Relaxed structures: amorphous Sc0.6Hf0.4O1.46N0.16 on 4H-SiC

The learned potential PET-MAD made the insulator by melting and quenching. DFT then relaxed each cell, the stacks only partly.

A periodic stack with two interfaces, and hydrogen caps where the channel is cut (C120H24Hf15N7O66Sc23Si120), relaxed in r2SCAN:
375
Lattice="9.2284 5.328 0 -9.2284 5.328 0 0 0 43.6379" pbc="T T T"
Si -1.563 2.667 0.015
Si 6.157 5.347 0.032
Si -3.093 5.41 0.014
Si -0.033 5.365 0.05
Si 3.063 5.356 0.004
Si 4.584 2.702 0.056
C -3.09 1.794 0.637
C -0.012 1.794 0.603
C 3.027 1.797 0.563
C -7.694 4.457 0.599
C -4.619 4.47 0.587
C -1.568 4.457 0.613
C 1.517 4.473 0.618
C 7.707 4.459 0.589
C -0.009 7.135 0.617
C 3.059 7.149 0.584
C 4.607 4.475 0.651
C -3.084 7.154 0.665
Si -3.079 1.779 2.52
Si 0.001 1.776 2.502
Si 3.06 1.777 2.487
Si -7.69 4.441 2.498
Si -4.617 4.443 2.497
Si -1.545 4.439 2.514
Si 1.536 4.442 2.509
Si 4.615 4.447 2.523
Si -3.074 7.113 2.53
Si 0.001 7.111 2.512
Si 3.071 7.115 2.492
Si -1.533 9.769 2.502
C -1.538 0.888 3.142
C 1.538 0.888 3.142
C -6.152 3.552 3.142
C -3.076 3.552 3.142
C 0 3.552 3.142
C 3.076 3.552 3.142
C 6.152 3.552 3.142
C -4.614 6.216 3.142
C -1.538 6.216 3.142
C 1.538 6.216 3.142
C 4.614 6.216 3.142
C 0 8.88 3.142
Si -1.538 0.888 5.036
Si 1.538 0.888 5.036
Si -6.152 3.552 5.036
Si -3.076 3.552 5.036
Si 0 3.552 5.036
Si 3.076 3.552 5.036
Si 6.152 3.552 5.036
Si -4.614 6.216 5.036
Si -1.538 6.216 5.036
Si 1.538 6.216 5.036
Si 4.614 6.216 5.036
Si 0 8.88 5.036
C -3.076 1.776 5.666
C 0 1.776 5.666
C 3.076 1.776 5.666
C -7.69 4.44 5.666
C -4.614 4.44 5.666
C -1.538 4.44 5.666
C 1.538 4.44 5.666
C 4.614 4.44 5.666
C 7.69 4.44 5.666
C -3.076 7.104 5.666
C 0 7.104 5.666
C 3.076 7.104 5.666
Si -3.076 1.776 7.554
Si 0 1.776 7.554
Si 3.076 1.776 7.554
Si -7.69 4.44 7.554
Si -4.614 4.44 7.554
Si -1.538 4.44 7.554
Si 1.538 4.44 7.554
Si 4.614 4.44 7.554
Si 7.69 4.44 7.554
Si -3.076 7.104 7.554
Si 0 7.104 7.554
Si 3.076 7.104 7.554
C 0 0 8.178
C -4.614 2.664 8.178
C -1.538 2.664 8.178
C 1.538 2.664 8.178
C 4.614 2.664 8.178
C -6.152 5.328 8.178
C -3.076 5.328 8.178
C 0 5.328 8.178
C 3.076 5.328 8.178
C 6.152 5.328 8.178
C -1.538 7.992 8.178
C 1.538 7.992 8.178
Si 0 0 10.071
Si -4.614 2.664 10.071
Si -1.538 2.664 10.071
Si 1.538 2.664 10.071
Si 4.614 2.664 10.071
Si -6.152 5.328 10.071
Si -3.076 5.328 10.071
Si 0 5.328 10.071
Si 3.076 5.328 10.071
Si 6.152 5.328 10.071
Si -1.538 7.992 10.071
Si 1.538 7.992 10.071
C -3.076 1.776 10.702
C 0 1.776 10.702
C 3.076 1.776 10.702
C -7.69 4.44 10.702
C -4.614 4.44 10.702
C -1.538 4.44 10.702
C 1.538 4.44 10.702
C 4.614 4.44 10.702
C 7.69 4.44 10.702
C -3.076 7.104 10.702
C 0 7.104 10.702
C 3.076 7.104 10.702
H -3.076 1.776 11.772
H 0 1.776 11.772
H 3.076 1.776 11.772
H -7.69 4.44 11.772
H -4.614 4.44 11.772
H -1.538 4.44 11.772
H 1.538 4.44 11.772
H 4.614 4.44 11.772
H 7.69 4.44 11.772
H -3.076 7.104 11.772
H 0 7.104 11.772
H 3.076 7.104 11.772
H -3.076 1.776 15.632
H 0 1.776 15.632
H 3.076 1.776 15.632
H -7.69 4.44 15.632
H -4.614 4.44 15.632
H -1.538 4.44 15.632
H 1.538 4.44 15.632
H 4.614 4.44 15.632
H 7.69 4.44 15.632
H -3.076 7.104 15.632
H 0 7.104 15.632
H 3.076 7.104 15.632
C -3.076 1.776 16.702
C 0 1.776 16.702
C 3.076 1.776 16.702
C -7.69 4.44 16.702
C -4.614 4.44 16.702
C -1.538 4.44 16.702
C 1.538 4.44 16.702
C 4.614 4.44 16.702
C 7.69 4.44 16.702
C -3.076 7.104 16.702
C 0 7.104 16.702
C 3.076 7.104 16.702
Si 0 0 17.333
Si -4.614 2.664 17.333
Si -1.538 2.664 17.333
Si 1.538 2.664 17.333
Si 4.614 2.664 17.333
Si -6.152 5.328 17.333
Si -3.076 5.328 17.333
Si 0 5.328 17.333
Si 3.076 5.328 17.333
Si 6.152 5.328 17.333
Si -1.538 7.992 17.333
Si 1.538 7.992 17.333
C 0 0 19.227
C -4.614 2.664 19.227
C -1.538 2.664 19.227
C 1.538 2.664 19.227
C 4.614 2.664 19.227
C -6.152 5.328 19.227
C -3.076 5.328 19.227
C 0 5.328 19.227
C 3.076 5.328 19.227
C 6.152 5.328 19.227
C -1.538 7.992 19.227
C 1.538 7.992 19.227
Si -3.076 1.776 19.85
Si 0 1.776 19.85
Si 3.076 1.776 19.85
Si -7.69 4.44 19.85
Si -4.614 4.44 19.85
Si -1.538 4.44 19.85
Si 1.538 4.44 19.85
Si 4.614 4.44 19.85
Si 7.69 4.44 19.85
Si -3.076 7.104 19.85
Si 0 7.104 19.85
Si 3.076 7.104 19.85
C -3.076 1.776 21.738
C 0 1.776 21.738
C 3.076 1.776 21.738
C -7.69 4.44 21.738
C -4.614 4.44 21.738
C -1.538 4.44 21.738
C 1.538 4.44 21.738
C 4.614 4.44 21.738
C 7.69 4.44 21.738
C -3.076 7.104 21.738
C 0 7.104 21.738
C 3.076 7.104 21.738
Si -1.538 0.888 22.369
Si 1.538 0.888 22.369
Si -6.152 3.552 22.369
Si -3.076 3.552 22.369
Si 0 3.552 22.369
Si 3.076 3.552 22.369
Si 6.152 3.552 22.369
Si -4.614 6.216 22.369
Si -1.538 6.216 22.369
Si 1.538 6.216 22.369
Si 4.614 6.216 22.369
Si 0 8.88 22.369
C -1.538 0.888 24.262
C 1.538 0.888 24.262
C -6.152 3.552 24.262
C -3.076 3.552 24.262
C 0 3.552 24.262
C 3.076 3.552 24.262
C 6.152 3.552 24.262
C -4.614 6.216 24.262
C -1.538 6.216 24.262
C 1.538 6.216 24.262
C 4.614 6.216 24.262
C 0 8.88 24.262
Si 0.007 1.768 24.896
Si 3.075 1.776 24.892
Si -4.611 4.435 24.884
Si -1.54 4.439 24.895
Si 1.539 4.433 24.914
Si 4.614 4.435 24.894
Si -3.072 7.105 24.902
Si 0.003 7.094 24.922
Si 3.074 7.094 24.896
Si 6.154 7.097 24.873
Si -1.534 9.762 24.906
Si 1.542 9.752 24.896
C 6.161 7.069 26.749
C 0.019 1.739 26.794
C -4.601 4.413 26.773
C -1.548 4.416 26.785
C 1.543 4.404 26.826
C 4.619 4.413 26.783
C -6.145 7.084 26.783
C -3.062 7.099 26.803
C 0.013 7.058 26.843
C 3.087 7.058 26.798
C -1.519 9.742 26.807
C 1.566 9.709 26.779
Si -1.535 2.626 27.334
Si 4.629 7.954 27.344
Si 1.55 2.619 27.442
Si -6.138 5.301 27.371
Si -3.078 5.321 27.411
Si 3.089 5.28 27.432
Si 6.16 5.291 27.407
Si -4.611 7.973 27.407
Si 0.043 10.599 27.42
Si -0.013 5.261 27.483
Si 1.563 7.931 27.462
Si -1.511 7.974 27.452
O -1.551 2.579 28.991
O -6.098 5.32 29.007
O 6.119 5.353 29.033
O 4.661 7.913 29.011
O 0.231 10.503 29.03
O 1.563 2.565 29.122
O 4.596 2.686 29.066
O -0.093 5.052 29.104
O 3.121 5.232 29.106
O -3.191 5.415 29.055
O 1.634 7.782 29.126
O -1.481 7.954 29.103
Sc 6.34 6.888 30.144
Sc -4.57 4.385 30.271
Sc -3.011 7.155 30.303
Hf -0.207 3.429 30.384
Hf -7.642 5.711 30.442
Sc 3.172 6.896 30.401
Hf 3.293 3.538 30.497
Sc 0.107 7.899 30.598
O -0.041 1.506 31.198
O -6.3 4.322 31.228
O 1.415 4.101 31.292
O 2.837 1.763 31.38
O -4.322 2.501 31.379
O -1.368 6.916 31.497
O -1.795 3.627 31.647
O -3.807 5.695 31.636
O 5.104 3.073 31.66
O 0.458 9.594 31.72
O 3.67 5.207 31.774
O 1.73 7.121 31.805
O 6.508 5.913 31.975
Sc 8.379 5.555 32.544
Sc -1.971 5.461 32.768
Sc 1.668 5.286 32.864
Sc -5.1 6.71 32.944
Sc 2.476 8.887 32.99
Hf 5.153 4.522 33.147
Hf -3.176 2.43 33.153
O -0.147 5.702 33.803
O -6.506 5.44 33.937
N -4.883 3.192 34.026
O 7.041 4.113 34.047
O -1.147 1.475 34.076
O 1.158 3.197 34.172
O -3.273 6.26 34.164
O -2.274 3.881 34.262
N 4.341 3.077 34.384
O 5.467 6.203 34.533
N 2.701 5.516 34.652
O 1.584 8.193 34.775
Sc -0.566 3.216 35.174
Hf 2.623 3.579 35.426
Hf 3.698 7.147 35.385
Sc -3.885 4.689 35.467
Sc 7.295 5.575 35.536
Hf 0.501 6.511 35.513
Hf -3.114 7.789 35.565
Sc -7.262 4.882 35.694
O 0.636 4.548 36.444
N -1.187 7.153 36.509
O 2.007 1.448 36.618
O 0.115 10.033 36.643
O -1.152 1.832 36.747
O -5.812 3.827 36.657
N -4.083 6.486 36.788
O -2.603 4.178 36.91
N 6.541 4.188 36.992
O 1.967 6.781 36.995
O 4.806 6.952 37.182
N 3.355 3.807 37.517
Hf -0.95 8.727 37.864
Sc 0.397 1.032 37.968
Sc -5.661 7.016 38.043
Hf 4.995 4.978 38.127
Sc 1.771 5.051 38.098
Sc -2.579 5.822 38.115
Sc -2.394 2.652 38.211
Hf 3.043 7.917 38.301
O -7.22 6.099 39.222
O 3.356 6.113 39.222
O 1.111 8.228 39.189
O -0.47 10.264 39.348
O -0.56 2.276 39.398
O -1.592 7.354 39.369
O -4.185 6.324 39.543
O 6.093 6.498 39.468
O -2.499 4.183 39.59
O 0.44 5.191 39.576
O -5.771 3.849 39.732
O 5.367 3.972 39.789
Hf -7.625 4.612 40.513
Sc 7.722 6.089 40.691
Sc 0.066 6.988 40.66
Hf -0.196 3.699 40.819
Sc -4.168 4.475 40.753
Hf -3.274 7.667 40.756
Sc 4.55 6.112 40.959
O -4.505 2.653 41.945
O 1.237 2.903 41.925
O -6.19 5.187 41.931
O -9.121 5.37 41.928
O 1.348 8.104 41.903
O -1.532 2.622 41.98
O -0.164 5.403 42.036
O 3.123 5.394 42.032
O 6.225 5.429 42.018
O -3.143 5.623 42.021
O -1.546 7.929 41.956
O 4.604 2.728 42.087
Si 0.023 0.025 43.601
Si -4.609 2.687 43.606
Si 1.486 2.725 43.56
Si -6.168 5.337 43.575
Si -1.548 8.007 43.625
Si 1.511 8.026 43.57

A periodic stack with two interfaces, and hydrogen caps where the channel is cut (C120H24Hf15N7O66Sc23Si120), relaxed in r2SCAN:
375
Lattice="9.2284 5.328 0 -9.2284 5.328 0 0 0 43.7258" pbc="T T T"
Si 1.54 7.971 0.022
Si 1.532 2.646 0.367
C -0.01 1.748 0.607
C -3.078 1.79 0.61
C -4.637 4.418 0.602
C -1.561 4.43 0.607
C 1.527 4.439 0.604
C 4.603 4.436 0.575
C 7.675 4.442 0.586
C -6.154 7.088 0.643
C -3.116 7.104 0.593
C -0.001 7.094 0.628
C 3.07 7.071 0.633
C 1.517 9.751 0.625
Si -3.078 1.783 2.499
Si -0.007 1.763 2.542
Si -4.618 4.431 2.496
Si -1.55 4.441 2.498
Si 1.537 4.449 2.543
Si 4.619 4.439 2.489
Si -6.144 7.096 2.55
Si -3.083 7.109 2.485
Si -0.005 7.106 2.499
Si 3.08 7.097 2.512
Si -1.537 9.763 2.48
Si 1.53 9.76 2.501
C -1.538 0.888 3.142
C 1.538 0.888 3.142
C -6.152 3.552 3.142
C -3.076 3.552 3.142
C 0 3.552 3.142
C 3.076 3.552 3.142
C 6.152 3.552 3.142
C -4.614 6.216 3.142
C -1.538 6.216 3.142
C 1.538 6.216 3.142
C 4.614 6.216 3.142
C 0 8.88 3.142
Si -1.538 0.888 5.036
Si 1.538 0.888 5.036
Si -6.152 3.552 5.036
Si -3.076 3.552 5.036
Si 0 3.552 5.036
Si 3.076 3.552 5.036
Si 6.152 3.552 5.036
Si -4.614 6.216 5.036
Si -1.538 6.216 5.036
Si 1.538 6.216 5.036
Si 4.614 6.216 5.036
Si 0 8.88 5.036
C -3.076 1.776 5.666
C 0 1.776 5.666
C 3.076 1.776 5.666
C -7.69 4.44 5.666
C -4.614 4.44 5.666
C -1.538 4.44 5.666
C 1.538 4.44 5.666
C 4.614 4.44 5.666
C 7.69 4.44 5.666
C -3.076 7.104 5.666
C 0 7.104 5.666
C 3.076 7.104 5.666
Si -3.076 1.776 7.554
Si 0 1.776 7.554
Si 3.076 1.776 7.554
Si -7.69 4.44 7.554
Si -4.614 4.44 7.554
Si -1.538 4.44 7.554
Si 1.538 4.44 7.554
Si 4.614 4.44 7.554
Si 7.69 4.44 7.554
Si -3.076 7.104 7.554
Si 0 7.104 7.554
Si 3.076 7.104 7.554
C 0 0 8.178
C -4.614 2.664 8.178
C -1.538 2.664 8.178
C 1.538 2.664 8.178
C 4.614 2.664 8.178
C -6.152 5.328 8.178
C -3.076 5.328 8.178
C 0 5.328 8.178
C 3.076 5.328 8.178
C 6.152 5.328 8.178
C -1.538 7.992 8.178
C 1.538 7.992 8.178
Si 0 0 10.071
Si -4.614 2.664 10.071
Si -1.538 2.664 10.071
Si 1.538 2.664 10.071
Si 4.614 2.664 10.071
Si -6.152 5.328 10.071
Si -3.076 5.328 10.071
Si 0 5.328 10.071
Si 3.076 5.328 10.071
Si 6.152 5.328 10.071
Si -1.538 7.992 10.071
Si 1.538 7.992 10.071
C -3.076 1.776 10.702
C 0 1.776 10.702
C 3.076 1.776 10.702
C -7.69 4.44 10.702
C -4.614 4.44 10.702
C -1.538 4.44 10.702
C 1.538 4.44 10.702
C 4.614 4.44 10.702
C 7.69 4.44 10.702
C -3.076 7.104 10.702
C 0 7.104 10.702
C 3.076 7.104 10.702
H -3.076 1.776 11.772
H 0 1.776 11.772
H 3.076 1.776 11.772
H -7.69 4.44 11.772
H -4.614 4.44 11.772
H -1.538 4.44 11.772
H 1.538 4.44 11.772
H 4.614 4.44 11.772
H 7.69 4.44 11.772
H -3.076 7.104 11.772
H 0 7.104 11.772
H 3.076 7.104 11.772
H -3.076 1.776 15.632
H 0 1.776 15.632
H 3.076 1.776 15.632
H -7.69 4.44 15.632
H -4.614 4.44 15.632
H -1.538 4.44 15.632
H 1.538 4.44 15.632
H 4.614 4.44 15.632
H 7.69 4.44 15.632
H -3.076 7.104 15.632
H 0 7.104 15.632
H 3.076 7.104 15.632
C -3.076 1.776 16.702
C 0 1.776 16.702
C 3.076 1.776 16.702
C -7.69 4.44 16.702
C -4.614 4.44 16.702
C -1.538 4.44 16.702
C 1.538 4.44 16.702
C 4.614 4.44 16.702
C 7.69 4.44 16.702
C -3.076 7.104 16.702
C 0 7.104 16.702
C 3.076 7.104 16.702
Si 0 0 17.333
Si -4.614 2.664 17.333
Si -1.538 2.664 17.333
Si 1.538 2.664 17.333
Si 4.614 2.664 17.333
Si -6.152 5.328 17.333
Si -3.076 5.328 17.333
Si 0 5.328 17.333
Si 3.076 5.328 17.333
Si 6.152 5.328 17.333
Si -1.538 7.992 17.333
Si 1.538 7.992 17.333
C 0 0 19.227
C -4.614 2.664 19.227
C -1.538 2.664 19.227
C 1.538 2.664 19.227
C 4.614 2.664 19.227
C -6.152 5.328 19.227
C -3.076 5.328 19.227
C 0 5.328 19.227
C 3.076 5.328 19.227
C 6.152 5.328 19.227
C -1.538 7.992 19.227
C 1.538 7.992 19.227
Si -3.076 1.776 19.85
Si 0 1.776 19.85
Si 3.076 1.776 19.85
Si -7.69 4.44 19.85
Si -4.614 4.44 19.85
Si -1.538 4.44 19.85
Si 1.538 4.44 19.85
Si 4.614 4.44 19.85
Si 7.69 4.44 19.85
Si -3.076 7.104 19.85
Si 0 7.104 19.85
Si 3.076 7.104 19.85
C -3.076 1.776 21.738
C 0 1.776 21.738
C 3.076 1.776 21.738
C -7.69 4.44 21.738
C -4.614 4.44 21.738
C -1.538 4.44 21.738
C 1.538 4.44 21.738
C 4.614 4.44 21.738
C 7.69 4.44 21.738
C -3.076 7.104 21.738
C 0 7.104 21.738
C 3.076 7.104 21.738
Si -1.538 0.888 22.369
Si 1.538 0.888 22.369
Si -6.152 3.552 22.369
Si -3.076 3.552 22.369
Si 0 3.552 22.369
Si 3.076 3.552 22.369
Si 6.152 3.552 22.369
Si -4.614 6.216 22.369
Si -1.538 6.216 22.369
Si 1.538 6.216 22.369
Si 4.614 6.216 22.369
Si 0 8.88 22.369
C -1.538 0.888 24.262
C 1.538 0.888 24.262
C -6.152 3.552 24.262
C -3.076 3.552 24.262
C 0 3.552 24.262
C 3.076 3.552 24.262
C 6.152 3.552 24.262
C -4.614 6.216 24.262
C -1.538 6.216 24.262
C 1.538 6.216 24.262
C 4.614 6.216 24.262
C 0 8.88 24.262
Si 0.003 1.776 24.911
Si 3.079 1.78 24.905
Si -7.694 4.441 24.89
Si -4.607 4.438 24.897
Si -1.536 4.435 24.894
Si 1.539 4.442 24.895
Si 4.613 4.435 24.901
Si -3.075 7.106 24.907
Si 0.006 7.109 24.9
Si 3.08 7.108 24.895
Si 6.148 7.101 24.883
Si -1.529 9.768 24.888
C 0.007 1.785 26.823
C -7.687 4.448 26.775
C -4.587 4.441 26.795
C -1.529 4.43 26.78
C 4.622 4.438 26.793
C 1.548 4.465 26.775
C -6.141 7.109 26.802
C -3.059 7.114 26.806
C 0.025 7.126 26.812
C 3.1 7.124 26.784
C 6.148 7.092 26.772
C -1.504 9.773 26.78
Si -4.593 2.666 27.416
Si -1.563 2.652 27.401
Si -6.14 5.317 27.351
Si -3.044 5.334 27.44
Si -0.002 5.339 27.384
Si 6.174 5.308 27.35
Si 3.092 5.353 27.419
Si -1.521 8.003 27.394
Si 1.589 8.014 27.427
Si 1.558 2.704 27.451
Si -9.202 5.339 27.456
Si -4.604 7.995 27.482
O -6.144 5.245 29.002
O 6.255 5.239 29.011
O -0.043 5.383 29.03
O 3.033 5.425 29.035
O -1.7 2.504 29.052
O -4.547 2.643 29.093
O -9.179 5.341 29.138
O -2.929 5.319 29.054
O -1.498 8.106 29.081
O 1.686 8.151 29.082
N 1.573 2.768 29.17
N -4.575 7.983 29.208
Sc -0.096 1.937 30.136
Sc 1.56 4.737 30.098
Sc -6.104 6.919 30.092
Sc 5.923 6.767 30.252
Hf -3.099 8.762 30.289
Sc 0.139 8.78 30.276
Sc -5.886 3.66 30.362
Sc -1.641 5.388 30.491
O -0.12 3.908 31.221
O 5.257 4.957 31.308
O -5.504 5.397 31.534
O 0.109 6.981 31.473
O -2.818 7.102 31.547
O -1.624 1.554 31.564
O 1.645 9.148 31.637
O 1.643 1.814 31.65
O -1.313 9.412 31.66
O -2.841 4.37 31.793
O 3.737 7.343 31.751
O 2.202 4.951 32.209
Hf 1.826 7.324 32.701
Hf 0.901 3.293 32.826
Sc -3.939 5.773 32.836
Sc -7.011 5.516 32.988
Hf 4.296 5.499 32.962
Sc -1.312 7.591 32.976
Hf 7.908 5.557 33.166
Sc -2.579 3.083 33.253
N 6.058 6.412 33.691
O 0.468 1.054 33.779
O -5.59 6.654 33.947
O -0.768 3.304 34.066
O 0.384 6.896 34.102
O -2.52 6.477 34.166
O 2.111 9.041 34.198
O -3.98 4.124 34.314
O 3.08 6.562 34.323
O -1.135 9.174 34.254
O 4.724 4.112 34.365
O 1.789 3.547 34.649
Sc -5.389 3.112 35.33
Sc 0.474 8.554 35.336
Hf 3.601 2.74 35.451
Sc 5.859 5.706 35.628
Sc 1.744 5.434 35.715
O -1.355 0.885 35.838
Hf 0.162 2.391 35.803
Hf -2.826 6.02 36.083
O 1.988 1.656 36.468
O 0.258 4.295 36.644
O 3.362 4.599 36.62
O 1.33 7.144 36.683
O 4.882 7.175 36.691
O -5.581 4.336 36.902
N -4.405 7.096 36.879
O -1.636 7.288 37.011
O 0.288 9.507 37.096
O -2.483 4.41 37.183
O 6.266 4.772 37.395
O -0.465 2.103 37.785
Hf 8.181 5.462 37.864
Hf -6.383 5.905 38.024
Sc -4.053 3.531 38.203
Sc 4.279 5.583 38.184
Hf 0.22 7.679 38.284
Hf -3.234 8.15 38.331
Hf -0.64 4.053 38.509
O -1.292 8.917 39.113
O -8.115 5.66 39.239
O -0.39 5.972 39.169
O 4.858 4.092 39.442
O -5.207 4.779 39.398
O 2.662 5.492 39.42
O 3.351 1.942 39.468
O 4.627 7.232 39.489
O -2.309 3.539 39.592
O 1.702 8.106 39.582
O -3.063 6.757 39.715
O 7.524 6.144 39.772
O 0.826 3.365 39.91
Sc 2.961 3.754 40.37
Sc -0.009 1.658 40.525
Hf 2.968 6.966 40.745
Sc -3.001 2.071 40.846
Hf -4.731 6.173 40.833
Sc -7.607 4.437 40.906
Sc 7.472 4.35 41.031
Sc -1.476 6.173 40.98
N 0.01 10.636 41.895
O 4.302 2.635 42.012
O 2.996 5.3 42.027
N -6.193 5.368 42.011
N -1.54 7.927 41.979
O -1.415 2.546 42.062
O -0.073 5.315 42.095
O -3.156 5.383 42.059
O 6.134 5.481 42.057
O 4.537 7.817 42.052
O 1.722 7.985 42.111
Si 4.575 2.671 43.649
Si -0.001 10.613 43.619
Si -1.53 2.663 43.691
Si -6.188 5.299 43.688
Si -3.111 5.323 43.716
Si -0.038 5.332 43.691
Si 3.074 5.316 43.687
Si 6.14 5.351 43.695
Si -1.545 7.971 43.657
Si 4.586 7.966 43.709
